Relaxed structures: Cu(111) on BaWO4(101) (scheelite structure)

The metal film is strained to fit the substrate, and the learned potential PET-MAD placed it. DFT then relaxed the substrate's upper half and the film's two nearest planes, with the rest of the film rigid.

The substrate's slab alone (8 Ba, 32 O and 8 W atoms), relaxed in r2SCAN+rVV10:
48
Lattice="-5.3137 5.199 0 -9.5544 -5.199 0 0 0 28.8543" pbc="T T F"
O -9.397 -1.08 5.5
O -7.277 4.119 5.5
Ba -14.29 -0.306 5.621
Ba -6.856 -0.306 5.621
O -12.181 -1.762 5.849
O -4.746 -1.762 5.849
O -12.232 1.242 6.377
O -4.798 1.242 6.377
W -10.581 -1.795 6.611
W -8.46 3.404 6.611
O -10.093 -3.506 6.879
O -7.972 1.693 6.879
O -7.485 -1.554 7.792
O -5.365 3.645 7.792
W -6.901 -3.237 7.989
W -4.781 1.962 7.989
O -10.613 -0.937 8.184
O -3.179 -0.937 8.184
O -10.593 2.045 8.727
O -3.159 2.045 8.727
O -7.97 -4.208 9.04
O -5.85 0.991 9.04
Ba -8.507 0.438 9.259
Ba -1.073 0.438 9.259
Ba -12.15 -1.097 10.472
Ba -4.716 -1.097 10.472
O -7.38 -1.627 10.755
O -5.26 3.572 10.755
O -10.072 -2.701 11.037
O -7.951 2.498 11.037
O -10.066 0.274 11.587
O -2.632 0.274 11.587
W -8.451 -2.62 11.783
W -6.33 2.579 11.783
O -13.168 0.899 11.97
O -5.733 0.899 11.97
O -5.254 -2.349 12.878
O -3.134 2.85 12.878
W -10.095 1.138 13.157
W -2.661 1.138 13.157
O -8.444 -1.918 13.402
O -6.324 3.281 13.402
O -10.615 -4.102 13.915
O -8.495 1.097 13.915
Ba -13.814 -0.356 14.132
Ba -6.38 -0.356 14.132
O -11.278 0.436 14.275
O -3.844 0.436 14.275

The strained film alone (60 Cu atoms), relaxed in r2SCAN+rVV10:
60
Lattice="-5.3137 5.199 0 -9.5544 -5.199 0 0 0 28.8543" pbc="T T F"
Cu -7.974 -3.836 16.397
Cu -9.745 -2.103 16.397
Cu -7.48 -1.41 16.397
Cu -5.215 -0.717 16.397
Cu -11.516 -0.37 16.397
Cu -2.95 -0.024 16.397
Cu -9.251 0.323 16.397
Cu -0.684 0.67 16.397
Cu -6.986 1.016 16.397
Cu -4.721 1.709 16.397
Cu -11.022 2.056 16.397
Cu -2.456 2.403 16.397
Cu -8.757 2.749 16.397
Cu -6.492 3.442 16.397
Cu -4.227 4.136 16.397
Cu -9.331 -3.45 18.488
Cu -7.065 -2.757 18.488
Cu -4.8 -2.064 18.488
Cu -11.102 -1.717 18.488
Cu -2.535 -1.37 18.488
Cu -8.837 -1.024 18.488
Cu -6.572 -0.331 18.488
Cu -12.873 0.016 18.488
Cu -4.306 0.363 18.488
Cu -10.608 0.709 18.488
Cu -2.041 1.056 18.488
Cu -8.343 1.403 18.488
Cu -6.078 2.096 18.488
Cu -3.812 2.789 18.488
Cu -5.584 4.522 18.488
Cu -8.916 -4.798 20.581
Cu -10.687 -3.065 20.581
Cu -8.422 -2.372 20.581
Cu -6.157 -1.679 20.581
Cu -12.458 -1.332 20.581
Cu -3.892 -0.985 20.581
Cu -10.193 -0.639 20.581
Cu -1.627 -0.292 20.581
Cu -7.928 0.054 20.581
Cu -5.663 0.748 20.581
Cu -11.965 1.094 20.581
Cu -3.398 1.441 20.581
Cu -9.699 1.787 20.581
Cu -7.434 2.481 20.581
Cu -5.169 3.174 20.581
Cu -10.261 -4.451 22.637
Cu -7.996 -3.758 22.637
Cu -5.731 -3.065 22.637
Cu -12.033 -2.718 22.637
Cu -9.768 -2.025 22.637
Cu -7.502 -1.332 22.637
Cu -13.804 -0.985 22.637
Cu -5.237 -0.639 22.637
Cu -11.539 -0.292 22.637
Cu -2.972 0.054 22.637
Cu -9.274 0.401 22.637
Cu -7.009 1.094 22.637
Cu -4.743 1.787 22.637
Cu -8.78 2.827 22.637
Cu -6.515 3.521 22.637
